Crystal record: Li3PS3 (R3m)

This crystal was derived from Cs3PS3 (R3m; itself a constructed crystal) by replacing Cs by Li.

We optimised the atoms and lattice with plane-wave HSE06 in VASP, keeping the symmetry. We then ran evGW0@r2SCAN (VASP) on the result. For comparison we relaxed it with r2SCAN (VASP).

Computing times, on virtual CPUs of a shared Intel Xeon server
Method | k-points | One run
HSE06 (VASP) | 4×4×4 | 6.8 min on 2 CPUs
r2SCAN (VASP) | 7×7×7 | 2.8 min on 1 CPU
DD-r2SCANH (VASP) | 4×4×4 | 2.9 min on 4 CPUs
evGW0@r2SCAN (VASP) | 3×3×3 | 4.6 min on 8 CPUs
evGW0+BSE (VASP) | 7×7×7 | 32 min on 16 CPUs
One run is the wall time to compute the 7-atom cell from scratch, at fixed geometry with those k-points, plus any analysis of its bands, orbitals and charges, which differs between methods. One run of DD-r2SCANH (VASP) leaves out the run for its permittivity. Semilocal runs correct the energies, forces and stresses of HSE06 (VASP) for a coarse k-mesh, and a single run's time leaves them out. The time of a method with +BSE in its name includes its semilocal bands and screening, but not the run whose gap it borrows.

An atom moved by 0.9 Å as the cell relaxed, so its bonds may not be those that it was built with. The cell's proportions changed by 54% as it relaxed. The evGW0@r2SCAN gap is rough, as its basis and k-mesh aren't fully converged. The formation energy's elemental references include orthorhombic P and the S8 molecule. The HSE06 k-mesh is coarse, which can put its gap about 0.05 eV off.

The crystal is trigonal (R3m). Its primitive cell in POSCAR format:
Li3PS3
1.0
5.1003 2.9446 1.4153
-5.1003 2.9446 1.4153
0 -5.8893 1.4153
P S Li
1 3 3
Direct
0.3066 0.3066 0.3066
0.3988 0.3988 0.7281
0.3988 0.7281 0.3988
0.7281 0.3988 0.3988
0.8352 0.8352 0.3876
0.8352 0.3876 0.8352
0.3876 0.8352 0.8352

Band gap (eV): HSE06 gives 3.34, evGW0@r2SCAN gives 4.26, r2SCAN gives 2.67
Formation energy (eV/atom): HSE06 gives −0.995, r2SCAN gives −1.070
Volume per atom (Å³): HSE06 gives 18.22, r2SCAN gives 18.22
Harmonic-mean electron mass (m_e): r2SCAN gives 0.707

In HSE06 the gap is indirect. MS0 in the program VASP has no result, as its relaxation didn't settle in 14 steps. Excitons were added by the Bethe-Salpeter equation (evGW0+BSE, in VASP), on r2SCAN bands moved rigidly to the gap of evGW0@r2SCAN. In tests, such excitons' binding energies lay 10 to 90% above those of published calculations. The ions are held still. In a polar crystal their screening weakens the real binding, at times severalfold if it is well under 1 eV. The equation's k-mesh and limited bands can put its refractive index 5% off, or 10% near the absorption edge. Too narrow a borrowed gap puts the excitons too low by as much, and an index too high. In evGW0+BSE, the lowest direct exciton's binding energy is 0.92 eV, the lowest bright exciton's energy is 3.80 eV and the mean refractive index at 589 nm is 2.22. The binding energy counts from the smallest direct gap, and that exciton is bright.

At 0 K, PBEsol in the program VASP finds no imaginary vibration at the zone centre, though the machine-learned potential SevenNet-l3i5 finds a vibration that is very soft or unstable.